Relaxed structures: amorphous Hf47Si31Zr13Mg9 oxide

A learned potential made each cell by melting and quenching, and DFT then relaxed it at 0 K.

A cell of the glass, with its volume free (Hf16Mg3O65Si11Zr4), relaxed in r2SCAN+rVV10:
99
Lattice="10.6923 0 0 0 10.6923 0 0 0 10.6923" pbc="T T T"
Zr 6.763 8.376 0.104
Hf 10.349 8.814 0.1
Hf 6.677 1.072 0.18
O 8.66 1.219 0.367
O 9.598 5.621 0.351
O 2.968 6.3 0.384
O 2.514 9.161 0.509
O 4.811 0.54 1.04
O 0.742 2.098 1.023
O 6.743 6.511 1.111
O 0.87 7.364 1.233
Si 2.486 7.712 1.18
O 3.83 3.409 1.439
O 7.92 3.936 1.399
Si 9.101 0.624 1.767
O 1.121 4.832 1.77
O 9.247 7.895 1.822
O 10.301 10.245 1.836
O 6.446 2.032 2.087
O 7.703 10.444 2.079
O 5.981 8.684 2.233
Hf 3.23 5.204 2.435
Hf 10.04 5.993 2.439
Zr 4.344 1.868 2.578
Si 7.7 2.921 2.609
O 3.153 7.43 2.602
O 9.112 1.961 2.759
Hf 0.689 2.927 2.852
O 5.185 5.181 3.106
Hf 6.601 6.803 3.085
O 2.751 0.812 3.215
Si 6.895 9.615 3.236
O 8.27 5.87 3.45
Hf 9.866 8.883 3.479
O 2.403 3.586 3.698
O 10.218 4.244 3.658
O 0.071 7.15 3.945
O 7.76 8.422 3.93
O 1.166 9.495 4.004
O 7.383 3.433 4.078
Si 1.746 0.271 4.344
O 2.55 5.822 4.268
O 6.117 10.521 4.325
O 0.555 1.425 4.379
Mg 2.007 7.683 4.356
O 9.106 10.462 4.4
O 4.787 2.513 4.451
O 5.589 6.877 4.903
Zr 5.723 4.399 5.027
Mg 8.819 4.52 4.962
Si 2.37 4.463 5.215
Hf 9.533 1.14 5.704
O 2.488 0.123 5.83
O 3.896 4.491 5.898
O 3.853 8.567 5.879
O 7.317 5.235 6.015
Si 6.319 10.557 5.988
O 2.074 2.939 6.093
Si 5.265 7.822 6.157
O 9.061 3.025 6.282
O 1.263 5.186 6.282
O 7.583 0.782 6.415
Hf 4.074 2.22 6.42
O 6.427 8.959 6.433
O 1.529 8.338 6.59
O 5.003 0.471 6.666
O 5.921 3.086 6.711
Si 2.733 9.444 6.752
O 9.436 7.002 7.005
O 10.629 0.32 7.095
Hf 0.624 6.771 7.52
O 5.357 6.859 7.478
Zr 7.688 6.372 7.56
Hf 7.602 2.738 7.746
Hf 1.78 3.88 7.93
O 3.593 2.976 8.216
O 3.165 9.761 8.26
O 2.588 5.847 8.462
Si 10.364 0.821 8.624
O 8.895 1.479 8.596
O 7.95 4.586 8.594
O 0.18 4.985 8.629
O 0.751 2.096 8.907
Hf 4.35 6.385 9.265
O 7.138 6.896 9.427
O 0.5 7.472 9.424
O 6.304 2.439 9.55
O 0.122 10.436 9.715
O 6.033 10.156 9.869
O 5.358 4.907 10.02
Mg 4.329 3.175 10.053
O 2.019 3.789 10.118
Hf 3.902 10.139 10.13
O 2.909 1.287 10.237
O 4.716 8.106 10.174
O 8.528 8.993 10.191
Si 1.595 2.202 10.362
Hf 0.861 5.603 10.435
Hf 7.485 5.107 10.556

A cell of the glass, with its volume free (Hf16Mg3O65Si10Zr5), relaxed in r2SCAN+rVV10:
99
Lattice="10.6273 0 0 0 10.6273 0 0 0 10.6273" pbc="T T T"
O 1.816 8.225 0.015
O 5.795 3.8 0.278
O 7.796 7.433 0.268
Hf 5.853 8.231 0.326
Hf 1.272 2.347 0.378
O 3.087 3.627 0.669
Hf 1.225 6.38 0.666
O 2.943 1.166 0.85
Hf 4.692 2.2 0.943
O 9.533 10.012 1.119
Hf 2.633 9.81 1.15
O 8.405 4.881 1.308
O 5.561 6.351 1.265
O 10.157 2.175 1.404
O 3.053 6.055 1.515
O 4.247 8.699 1.577
O 0.847 4.46 1.728
O 6.821 9.253 1.797
O 5.843 1.07 1.921
Zr 8.55 8.303 1.925
O 10.496 7.094 2.033
Mg 6.523 4.763 2.079
Hf 9.61 3.875 2.588
O 1.327 0.246 2.708
Hf 2.785 4.182 2.676
O 2.043 8.323 2.717
Hf 9.899 0.523 2.83
O 4.774 3.632 2.775
Hf 3.905 7.278 3.153
O 3.762 0.137 3.304
Si 0.544 7.951 3.301
O 7.96 0.404 3.373
O 10.077 9.134 3.416
O 8.008 7.25 3.511
Zr 5.925 10.48 3.456
O 2.294 2.472 3.566
O 7.634 3.662 3.565
O 5.655 8.206 3.739
Si 2.414 0.862 3.8
O 9.886 2.288 3.815
O 2.837 5.623 4.005
O 5.728 5.752 4.018
O 10.112 4.884 4.364
Si 6.714 7.016 4.425
O 6.165 1.792 4.728
Hf 5.634 3.683 4.682
O 0.797 7.224 4.682
Hf 8.177 1.981 4.871
Mg 1.25 5.44 5.216
O 3.55 8.076 5.161
O 1.964 0.417 5.318
O 9.352 0.438 5.398
O 5.382 10.143 5.538
O 7.816 5.868 5.598
Si 9.152 4.902 5.71
O 4.033 3.532 5.773
O 6.245 7.65 5.945
Si 4.876 8.681 5.935
Mg 1.703 8.267 6.011
O 8.796 3.398 6.145
O 10.414 8.83 6.437
Si 9.827 10.317 6.687
O 6.319 4.063 6.828
O 2.112 4.635 6.842
O 10.169 5.546 6.867
Si 1.938 0.396 6.972
O 4.393 5.983 6.999
Si 3.745 4.482 7.054
Hf 6.437 6.026 7.259
O 0.36 0.631 7.394
O 2.201 9.491 7.446
O 8.487 9.84 7.537
O 3.169 1.209 7.612
O 4.583 8.774 7.556
O 1.322 7.135 7.776
O 6.712 1.148 7.898
Hf 9.931 7.636 8.002
O 8.146 6.768 8.203
Hf 4.7 0.139 8.385
Hf 0.914 4.952 8.395
O 4.166 3.949 8.558
Si 7.608 0.008 8.668
Zr 6.278 3.178 8.777
Hf 2.889 8.073 8.848
O 8.14 3.677 9.223
O 6.239 5.443 9.189
O 0.851 3.267 9.358
O 10.109 8.95 9.434
O 6.488 9.681 9.386
O 8.77 0.618 9.627
O 2.339 5.774 9.63
O 5.119 1.623 9.698
O 10.305 6.057 9.74
O 4.506 7.251 9.704
O 3.658 9.809 9.823
Zr 8.217 5.491 10.011
Si 10.008 10.354 10.223
O 0.833 0.418 10.38
Zr 4.346 5.315 10.414

A cell of the glass, with its volume free (Hf16Mg3O65Si11Zr4), relaxed in r2SCAN+rVV10:
99
Lattice="10.775 0 0 0 10.775 0 0 0 10.775" pbc="T T T"
Mg 9.861 0.521 0.015
Hf 1.963 1.014 0.051
Si 8.253 3.298 0.171
O 5.818 6.565 0.364
Hf 0.314 4.774 0.511
O 9.488 6.344 0.478
O 6.053 9.552 0.551
O 6.936 2.527 0.775
O 4.092 4.772 0.842
Si 7.62 9.621 0.783
O 3.572 10.643 1.132
O 0.5 0.917 1.344
O 3.27 2.286 1.281
O 3.47 7.354 1.324
O 9.13 3.904 1.434
Si 4.586 6.206 1.353
O 0.963 8.792 1.36
O 7.915 0.221 1.637
O 8.207 8.405 1.643
Si 8.906 6.988 1.878
Si 6.979 1.477 2.03
O 1.307 4.383 2.147
Si 3.841 1.07 2.216
O 5.457 1.208 2.575
O 7.948 6.016 2.717
O 10.236 7.26 2.835
O 4.96 6.005 2.903
Si 0.482 8.602 2.897
O 7.824 2.162 3.217
Mg 0.616 0.916 3.301
Hf 8.25 4.206 3.416
O 2.891 0.895 3.524
O 10.482 9.904 3.469
Si 1.962 4.23 3.601
O 3.575 3.782 3.776
O 6.176 3.86 3.823
Si 4.889 4.804 3.967
O 1.54 8.104 4.009
O 9.979 4.63 4.315
O 1.291 2.911 4.36
O 1.839 5.61 4.388
O 4.677 8.437 4.463
Mg 0.004 6.421 4.639
O 7.26 0.065 4.818
O 10.12 1.27 4.888
Zr 3.151 7.279 5.025
Hf 6.655 1.997 5.095
Hf 9.136 10.255 5.175
O 4.616 5.641 5.317
Hf 2.828 1.896 5.421
O 8.164 3.36 5.418
O 9.331 8.163 5.416
O 4.786 1.068 5.601
Hf 10.214 3.09 5.683
Hf 4.988 9.693 5.921
O 1.897 0.624 6.434
O 5.862 3.709 6.432
O 3.191 8.748 6.433
O 0.14 6.551 6.693
O 0.412 9.266 6.733
O 2.823 6.162 6.841
Si 10.178 8.018 6.801
O 3.536 2.898 6.981
O 6.382 8.974 7.017
O 6.916 1.634 7.101
O 0.887 3.508 7.058
O 8.894 10.476 7.106
Hf 4.348 4.841 7.275
O 9.275 2.752 7.542
O 8.177 5.445 7.466
Hf 7.422 3.622 7.716
Hf 2.056 9.805 7.724
Hf 5.008 1.622 7.825
O 4.114 10.528 7.812
O 9.321 7.996 8.197
Hf 1.436 5.951 8.257
Hf 7.69 9.633 8.347
O 5.411 6.035 8.471
Hf 0.094 2.759 8.729
O 1.626 7.883 8.706
O 5.39 3.357 8.93
O 2.964 4.705 8.874
O 6.254 0.214 9.089
Zr 8.666 6.253 9.127
O 10.487 4.871 9.205
O 0.583 0.862 9.264
O 7.141 7.725 9.379
Si 5.628 7.134 9.616
O 4.379 8.198 9.623
O 3.782 1.478 9.652
O 7.789 4.358 9.805
O 2.429 9.972 9.835
Zr 4.643 10.221 10.037
O 9.302 2.305 10.217
Hf 3.737 3.484 10.241
O 8.594 9.897 10.269
O 1.446 3.15 10.378
O 1.47 6.164 10.551
Zr 2.216 8.057 10.757

A cell of the glass, with its volume free (Hf16Mg3O65Si10Zr5), relaxed in r2SCAN+rVV10:
99
Lattice="10.7196 0 0 0 10.7196 0 0 0 10.7196" pbc="T T T"
O 0.474 5.858 0.118
O 5.415 6.952 0.107
O 10.484 8.319 0.246
O 7.304 8.935 0.235
O 5.194 10.378 0.465
Si 3.975 0.709 0.716
O 7.729 5.515 0.787
O 1.566 2.634 1.027
O 10.115 3.875 1.002
O 5.087 4.406 1.017
Hf 1.665 9.155 1.051
O 2.67 0.171 1.527
O 4.646 1.983 1.517
Hf 8.964 9.272 1.45
Zr 5.498 8.434 1.564
O 7.864 0.285 1.687
Hf 3.231 3.65 1.669
O 3.361 8.283 1.696
O 7.904 2.907 1.805
O 0.206 10.325 2.008
O 7.371 7.628 2.221
Si 7.809 6.097 2.319
Hf 6.047 3.431 2.444
Zr 0.265 5.244 2.407
O 2.401 5.33 2.374
O 1.021 7.782 2.553
Si 8.153 1.527 2.662
Hf 0.889 1.514 2.804
O 9.283 6.019 2.933
O 4.905 6.975 3.087
O 5.574 9.725 3.119
O 2.635 2.437 3.262
O 6.85 5.14 3.29
Hf 2.883 7.085 3.3
O 9.209 8.964 3.357
O 9.508 1.327 3.485
O 0.264 3.51 3.491
O 6.83 1.757 3.665
O 4.522 3.737 3.754
Hf 0.289 9.192 4.025
O 1.427 0.228 4.307
O 0.981 5.837 4.516
Hf 5.785 0.164 4.578
Si 3.48 2.696 4.721
O 2.298 8.529 4.695
Hf 5.534 6.023 4.751
O 3.968 1.09 4.893
O 3.593 6.263 5.236
Mg 8.996 0.847 5.506
Hf 0.315 4.079 5.495
O 2.097 3.035 5.576
O 6.624 7.323 5.629
O 10.165 10.106 5.721
O 7.347 10.437 5.689
O 9.762 2.573 5.928
O 0.082 7.809 5.944
Hf 2.864 10.217 5.851
O 4.807 9.649 5.985
O 4.41 3.175 6.134
Zr 1.821 6.762 6.226
O 6.356 4.913 6.335
O 9.35 4.915 6.628
Si 9.959 8.913 6.787
O 1.439 5.018 7.043
O 8.509 8.272 7.016
Hf 6.529 8.987 6.994
O 6.834 2.486 7.09
Si 5.686 3.605 7.06
O 2.516 8.577 7.234
Mg 2.876 3.693 7.341
Zr 7.885 6.182 7.328
O 2.51 0.566 7.482
Hf 8.724 3.048 7.601
O 9.307 1.098 7.961
O 10.471 9.479 8.21
O 6.478 7.307 8.292
O 4.796 4.093 8.36
O 6.521 10.266 8.479
O 1.868 2.784 8.724
O 7.622 4.621 8.743
O 0.927 7.239 8.71
O 3.426 6.731 8.753
Si 2.407 7.986 8.754
Si 2.187 1.2 8.929
Si 10.083 0.136 8.993
O 9.916 3.489 9.212
O 9.088 6.768 9.273
O 0.803 0.637 9.613
O 3.456 1.144 9.946
Zr 4.517 5.468 9.882
Si 10.534 7.048 9.908
O 2.45 9.034 9.938
O 7.428 2.161 10.036
Mg 7.279 7.147 10.111
Hf 7.044 0.189 10.207
Hf 0.887 3.85 10.251
O 9.125 10.569 10.261
O 2.829 4.558 10.526
Hf 8.395 3.808 10.573

A cell of the glass, with its volume free (Hf16Mg3O65Si11Zr4), relaxed in r2SCAN+rVV10:
99
Lattice="10.6609 0 0 0 10.6609 0 0 0 10.6609" pbc="T T T"
O 0.274 9.969 0.011
Hf 6.424 3.936 0.073
O 6.462 6.058 0.122
O 2.921 10.411 0.174
Si 6.407 1.013 0.409
Hf 1.691 5.445 0.372
O 10.131 2.401 0.455
O 5.412 10.411 0.683
Zr 1.203 1.142 0.83
O 8.341 4.262 0.797
O 3.671 5.4 0.848
Zr 8.442 6.496 0.882
Si 9.792 9.233 0.864
O 10.07 7.773 1.505
O 2.66 2.352 1.637
O 7.059 1.772 1.715
O 1.852 7.227 1.736
Zr 2.996 8.836 1.71
O 5.728 3.816 2.043
O 9.176 10.216 1.974
O 0.697 4.829 2.126
O 4.852 7.479 2.124
O 7.494 8.109 2.142
Hf 9.859 3.447 2.266
O 1.521 10.24 2.29
O 0.296 1.847 2.689
Hf 4.569 5.438 2.678
O 8.951 5.733 2.685
Si 6.208 7.667 3.009
Si 3.202 2.447 3.149
Si 6.235 2.356 3.066
O 4.692 1.713 3.163
Hf 0.114 6.689 3.153
O 6.445 6.087 3.464
O 3.683 9.305 3.534
O 3.34 4.036 3.658
Zr 8.2 9.787 3.685
Hf 0.947 0.398 4.05
O 6.801 0.831 3.99
O 8.943 3.393 3.957
O 9.666 8.23 4.079
O 6.243 8.756 4.232
Mg 4.998 10.559 4.229
O 2.459 1.652 4.337
O 6.446 3.357 4.378
O 4.031 6.482 4.398
O 1.57 6.646 4.503
O 9.632 0.357 4.555
Hf 7.93 4.997 4.551
O 1.428 9.347 4.919
O 9.86 5.8 4.987
Hf 2.934 8.163 5.107
Hf 2.786 5.141 5.444
Mg 6.35 1.852 5.727
O 8.101 9.403 5.865
O 7.685 6.84 5.98
Hf 9.586 7.651 5.994
O 4.851 0.703 6.103
O 1.444 3.999 6.323
O 4.495 8.958 6.367
O 8.209 4.355 6.51
Hf 9.361 0.29 6.554
O 4.27 4.733 6.641
Mg 10.274 4.682 6.556
Hf 6.433 8.213 6.697
O 0.511 1.115 6.81
O 2.602 6.926 6.78
O 8.004 1.747 6.896
O 10.445 9.167 6.969
Si 4.123 10.405 7.177
O 6.039 3.041 7.319
O 2.561 10.36 7.412
Si 7.678 3.225 7.527
O 0.142 6.431 7.473
Si 4.63 3.708 7.824
Hf 1.429 2.613 7.925
O 3.439 2.663 8.016
O 10.125 3.343 7.978
Si 1.604 6.933 8.075
O 5.546 7.076 8.076
O 7.217 9.164 8.263
Hf 0.858 10.106 8.52
O 9.42 10.634 8.626
O 4.788 10.405 8.689
O 1.435 8.279 8.92
O 7.814 3.615 9.098
O 5.039 4.5 9.209
O 2.55 6.128 9.214
Si 8.173 9.871 9.318
O 1.292 1.263 9.409
Hf 4.684 6.502 9.684
O 1.249 3.916 9.811
Hf 9.806 3.882 9.847
O 7.591 0.422 10.189
Si 4.328 9.972 10.168
O 5.631 2.167 10.283
O 4.178 8.357 10.411
O 8.681 8.699 10.373
O 10.143 5.813 10.452

A cell of the glass, with its volume free (Hf16Mg3O65Si10Zr5), relaxed in r2SCAN+rVV10:
99
Lattice="10.7469 0 0 0 10.7469 0 0 0 10.7469" pbc="T T T"
Si 8.258 1.596 0.188
O 7.469 0.254 0.474
O 1.762 4.979 0.679
O 4.93 5.923 0.736
O 9.844 4.494 0.847
Zr 1.711 7.132 0.834
O 7.21 4.759 0.921
Hf 6.803 6.749 1.151
O 0.429 10.301 1.248
O 6.728 8.829 1.426
O 3.847 3.54 1.529
O 8.497 2.463 1.588
Si 8.461 4.131 1.65
Si 0.545 4.348 1.558
O 8.735 6.991 1.655
Hf 9.467 8.986 1.681
O 2.727 0.852 1.77
O 0.768 2.81 1.946
O 0.253 7.807 2.156
Si 1.656 10.568 2.361
O 3.276 6.974 2.455
Zr 4.589 5.136 2.608
Mg 10.036 1.525 2.663
O 8.844 10.64 2.716
O 6.116 0.945 2.915
Hf 2.685 2.52 2.915
O 0.486 5.295 2.903
O 2.397 9.259 2.928
Zr 6.982 9.969 3.09
O 8.559 4.67 3.204
O 6.209 6.284 3.186
O 0.845 0.543 3.544
O 5.991 3.619 3.468
Hf 9.566 6.523 3.481
O 3.099 4.645 3.74
Si 3.177 8.07 3.672
O 8.461 8.398 3.717
Si 5.673 2.076 3.975
O 4.095 1.926 4.178
O 4.617 8.64 4.236
O 9.712 2.019 4.531
O 1.507 3.095 4.529
Hf 6.881 5.035 4.739
Hf 1.579 5.374 4.812
O 0.166 7.004 4.873
O 2.492 7.393 4.965
Mg 10.57 0.251 5.217
O 6.62 1.81 5.279
Si 0.084 2.9 5.254
O 8.349 6.406 5.266
O 6.592 9.65 5.254
O 10.539 4.466 5.537
O 5.253 4.828 5.806
Si 5.197 8.83 5.786
Hf 8.101 8.376 5.868
O 9.795 9.333 5.893
O 1.526 10.201 6.038
O 7.924 3.933 6.128
Hf 0.848 8.303 6.331
O 6.031 7.513 6.391
O 0.433 1.96 6.589
Si 7.35 2.478 6.554
O 2.375 5.096 6.625
Mg 9.338 5.252 6.83
O 3.543 2.187 6.913
O 4.205 9.337 6.916
Hf 4.06 4.048 7.227
Hf 2.22 0.85 7.277
O 8.538 1.679 7.297
O 10.54 6.787 7.414
O 6.131 2.732 7.634
O 2.195 7.534 7.661
O 8.146 6.183 8.015
O 7.856 8.826 8.01
Hf 6.327 6.792 8.337
Zr 10.074 2.382 8.44
O 10.494 4.276 8.366
O 0.067 9.159 8.419
Hf 1.394 5.758 8.524
O 5.061 5.292 8.637
O 2.621 10.387 8.838
O 0.988 1.326 8.878
O 2.6 4.132 8.868
Hf 3.364 8.54 8.887
O 6.072 0.405 9.03
Hf 9.445 7.601 9.004
Si 6.045 2.023 9.127
O 5.327 8.377 9.335
O 4.779 2.779 9.753
O 2.908 6.564 9.849
O 7.46 2.52 9.858
Hf 7.019 9.55 9.852
Hf 0.719 10.305 9.88
O 0.233 6.755 10.053
O 7.437 7.326 10.052
O 9.71 1.306 10.243
Zr 3.856 4.494 10.378
O 9.229 9.164 10.438
O 2.085 8.844 10.593
